Relaxed structures: In0.1875Al0.125Ga0.6875As/Al0.875Ga0.125As on GaAs(001)

Each layer is strained to the substrate's lattice, and an alloy is one quasirandom cell.

A superlattice of the two layers (Al23As48Ga20In5), relaxed in r2SCAN:
96
Lattice="7.9917 0 0 0 7.9917 0 0 0 34.4692" pbc="T T T"
Ga 0 3.996 0.728
In 0 0 0.761
In 3.995 0 0.771
Ga 3.995 3.996 0.764
As 1.976 3.995 2.18
As 6.015 3.995 2.179
As 1.994 0 2.39
As 5.997 0 2.39
Ga 1.976 2.053 3.688
Ga 6.013 2.052 3.688
Ga 1.976 5.938 3.687
Ga 6.012 5.938 3.686
As 7.991 2.007 5.145
As 3.995 2.102 5.054
As 3.995 5.89 5.054
As 7.989 5.982 5.143
Ga 0 3.996 6.558
Ga 3.995 3.997 6.557
Al -0.001 7.988 6.579
In 3.994 7.991 6.571
As 1.998 3.986 7.966
As 5.994 3.995 7.965
As 6.086 0 8.105
As 1.9 7.989 8.107
Al 1.982 2.042 9.446
Ga 6.009 2.05 9.448
Ga 1.983 5.935 9.441
Ga 6.008 5.94 9.444
As 3.993 2.091 10.833
As 3.996 5.904 10.834
As 0.003 2.111 10.869
As 0 5.884 10.869
In 3.998 0.002 12.365
In 7.991 0.001 12.372
Ga 3.997 3.997 12.357
Ga 7.99 3.997 12.399
As 2.008 3.997 13.813
As 5.984 3.998 13.815
As 2.002 0.001 13.991
As 5.991 0.001 13.993
Ga 2.002 2.042 15.306
Ga 5.991 2.042 15.307
Ga 2.002 5.952 15.306
Ga 5.991 5.952 15.308
As 0.001 2.027 16.723
As 3.996 2.022 16.728
As 0.001 5.968 16.723
As 3.996 5.972 16.729
Al 0.001 0.001 18.109
Al 3.996 0.001 18.122
Al 0.001 3.997 18.157
Ga 3.996 3.997 18.16
As 1.996 0.002 19.538
As 5.997 0.001 19.537
As 1.995 3.996 19.573
As 5.998 3.997 19.572
Al 2 1.992 20.972
Al 5.994 1.992 20.97
Al 2 6.002 20.969
Al 5.994 6.002 20.969
As -0.001 1.997 22.387
As 3.998 1.996 22.388
As 0.001 5.997 22.385
As 3.997 5.998 22.386
Al 0.001 3.999 23.803
Al 3.996 3.998 23.803
Al 0.001 7.991 23.803
Al 3.997 7.991 23.804
As 1.999 0.001 25.215
As 5.994 0.004 25.215
As 1.998 3.996 25.222
As 5.995 3.994 25.222
Al 1.997 1.993 26.635
Al 5.995 1.994 26.639
Al 1.996 5.999 26.631
Ga 5.994 5.999 26.638
As 3.996 1.982 28.048
As 0.001 1.985 28.053
As 0.004 6.007 28.055
As 3.992 6.01 28.05
Ga 3.997 3.996 29.44
Al 7.99 3.995 29.44
Al 3.998 0.001 29.493
Al 7.991 0.001 29.495
As 1.997 3.997 30.847
As 5.995 3.996 30.848
As 2.001 -0.001 30.921
As 5.992 0 30.923
Al 2.003 2.033 32.298
Al 5.988 2.033 32.3
Al 2.003 5.96 32.3
Al 5.988 5.96 32.3
As 0 2.085 33.69
As 3.995 2.09 33.709
As 0 5.907 33.691
As 3.996 5.901 33.71
